Relaxed surfaces of Ni8Pd (I4/mmm)

Miller indices refer to the conventional cell with roughly a = 7.6 Å, c = 3.6 Å. A slab's termination, or an adsorbate's site, needn't be the most stable one. Unless it was free, the lattice is the bulk crystal's, which may come from another functional.

A (301) slab (48 Ni and 6 Pd atoms, net moment 40 μB), relaxed in r2SCAN:
54
Lattice="7.4973 0 0 3.7374 6.4993 0 0 0 24.555" pbc="T T F"
Pd 4.977 2.879 7.073
Ni 3.759 0.643 7.188
Ni 1.202 0.695 7.182
Ni 6.258 0.672 7.212
Ni 2.431 2.938 7.188
Ni 7.534 2.882 7.226
Ni 8.721 5.045 7.221
Ni 3.702 5.09 7.212
Ni 6.254 5.094 7.226
Pd 2.492 1.442 9.231
Ni 5.026 1.439 9.216
Ni 7.451 1.464 9.186
Ni 3.753 3.64 9.216
Ni 6.239 3.609 9.209
Ni 8.716 3.635 9.222
Ni 4.983 5.73 9.186
Ni 7.496 5.743 9.222
Ni 9.958 5.761 9.197
Ni 4.957 0.032 11.206
Ni 2.499 4.282 11.206
Ni 7.46 4.316 11.213
Ni 3.771 2.182 11.284
Ni 6.223 2.201 11.253
Ni 8.735 2.219 11.29
Ni 5.01 4.298 11.253
Ni 6.278 6.466 11.29
Pd 11.232 6.498 11.266
Ni 1.283 0.742 13.342
Ni 3.733 0.76 13.302
Ni 6.245 0.776 13.349
Ni 7.505 2.839 13.265
Ni 2.52 2.857 13.302
Ni 4.972 2.876 13.271
Ni 3.786 5.026 13.349
Ni 6.203 5.091 13.265
Pd 8.745 5.059 13.289
Ni 2.504 1.449 15.346
Ni 4.991 1.418 15.339
Ni 7.525 1.423 15.333
Ni 3.717 3.619 15.339
Pd 6.251 3.616 15.324
Ni 4.984 5.814 15.333
Ni 8.789 3.594 15.369
Ni 7.497 5.828 15.369
Ni 10.019 5.796 15.358
Ni 0.022 0.013 17.334
Ni 8.707 2.176 17.329
Ni 9.982 4.386 17.343
Ni 6.226 6.463 17.329
Ni 8.778 6.467 17.343
Ni 6.312 2.12 17.367
Ni 4.984 4.415 17.367
Ni 7.541 4.362 17.373
Pd 3.767 2.179 17.482

A (110) slab (16 Ni and 2 Pd atoms, net moment 12.7 μB), relaxed in r2SCAN with the first 6 atoms held:
18
Lattice="3.5289 0 0 1.7645 5.3093 0 0 0 23.1022" pbc="T T F"
Ni 1.764 0 10.621
Ni 3.529 1.796 10.653
Ni 1.764 3.513 10.653
Pd 0 0 12.449
Ni 1.764 1.828 12.449
Ni 3.529 3.481 12.449
Pd 1.764 0 7.045
Ni 3.529 1.85 7.283
Ni 1.764 3.46 7.283
Ni 0 0 8.923
Ni 1.764 1.761 8.943
Ni 3.529 3.548 8.943
Ni 1.764 0 14.29
Ni 3.529 1.796 14.265
Ni 1.764 3.513 14.265
Ni 0 0 15.892
Ni 1.764 1.766 15.9
Ni 3.529 3.543 15.9

A (211) slab (40 Ni and 5 Pd atoms, net moment 32.6 μB), relaxed in r2SCAN:
45
Lattice="5.5949 0 0 -1.6694 7.3091 0 0 0 25.6566" pbc="T T F"
Ni 1.712 1.721 7.29
Ni 1.121 4.109 7.311
Ni 0.634 6.504 7.305
Pd 3.893 7.301 7.819
Ni -0.54 2.488 7.931
Ni -1.086 4.833 7.986
Ni 2.844 3.237 8.734
Ni 3.354 0.768 8.76
Ni 2.281 5.617 8.795
Ni 1.164 1.531 9.554
Ni 0.603 3.993 9.573
Ni 0.019 6.408 9.57
Pd 4.479 2.302 10.425
Ni 3.927 4.779 10.373
Ni 3.368 7.135 10.408
Ni 2.765 0.607 11.206
Ni 2.18 3.044 11.183
Ni 1.651 5.526 11.171
Ni 0.6 1.386 12.041
Ni 0.075 3.851 12.034
Ni -0.518 6.303 11.995
Pd 3.369 4.603 12.828
Ni 2.815 7.08 12.77
Ni 3.923 2.127 12.887
Ni 2.212 0.511 13.616
Ni 1.068 5.356 13.623
Ni 1.661 2.903 13.662
Ni 0.047 1.291 14.451
Ni -0.508 3.68 14.486
Ni -1.037 6.162 14.473
Ni 3.37 2.072 15.249
Pd 2.259 6.904 15.231
Ni 2.811 4.427 15.283
Ni 1.649 0.366 16.103
Ni 1.124 2.798 16.086
Ni 0.54 5.213 16.084
Ni 5.053 1.129 16.897
Ni 4.457 3.589 16.861
Ni 3.894 5.969 16.922
Ni 2.229 4.373 17.67
Ni 1.683 6.718 17.726
Pd 2.845 1.905 17.838
Ni 0.022 5.097 18.346
Ni 1.1 0.176 18.367
Ni 0.509 2.702 18.352

A (411) slab (56 Ni and 7 Pd atoms, net moment 46.2 μB), relaxed in r2SCAN with the first 21 atoms held:
63
Lattice="7.4973 0 0 1.2683 8.199 0 0 0 25.0873" pbc="T T F"
Ni 2.488 4.165 10.951
Ni 5.006 4.159 10.987
Ni 7.524 4.193 10.975
Ni 3.734 2.101 11.45
Ni 6.251 2.136 11.438
Ni 1.272 2.13 11.474
Pd 0 0 12.022
Ni 2.54 0.031 12.048
Ni 6.225 8.168 11.995
Ni 2.514 6.063 12.606
Ni 5.032 6.098 12.594
Ni 7.493 6.069 12.569
Ni 1.242 4.005 13.068
Ni 3.76 4.04 13.056
Ni 6.278 4.034 13.092
Ni 2.465 1.873 13.613
Pd 5.006 1.904 13.64
Ni 7.546 1.936 13.667
Ni 2.54 8.002 14.212
Ni 5.002 7.973 14.188
Ni 7.52 7.967 14.224
Pd 1.239 2.53 7.147
Ni 6.184 2.3 7.302
Ni 3.808 2.383 7.33
Ni 4.98 0.341 7.786
Ni 2.497 0.375 7.78
Ni 7.493 0.359 7.772
Ni 2.481 6.517 8.248
Ni 4.997 6.569 8.247
Ni 7.542 6.561 8.288
Pd 6.246 4.428 8.636
Ni 3.704 4.374 8.738
Ni 1.296 4.451 8.821
Ni 2.497 2.318 9.345
Ni 4.983 2.297 9.368
Ni 7.512 2.3 9.358
Ni 1.252 0.227 9.847
Ni 3.754 0.224 9.883
Ni 6.223 0.205 9.859
Ni 1.221 6.248 10.385
Pd 3.762 6.275 10.419
Ni 6.295 6.295 10.429
Ni 6.263 5.925 14.704
Ni 1.257 5.955 14.698
Ni 3.785 5.951 14.708
Pd 2.512 3.813 15.234
Ni 7.476 3.808 15.24
Ni 5.05 3.852 15.264
Ni 3.749 1.644 15.807
Ni 1.248 1.652 15.781
Ni 6.282 1.673 15.801
Ni 1.304 7.814 16.341
Ni 6.241 7.811 16.332
Ni 3.781 7.783 16.351
Ni 4.975 5.698 16.82
Ni 2.572 5.749 16.861
Pd 7.524 5.717 16.969
Ni 1.258 3.552 17.415
Ni 3.799 3.604 17.401
Ni 6.237 3.569 17.376
Ni 2.52 1.57 17.795
Ni 5.009 1.564 17.795
Ni 7.506 1.563 17.803
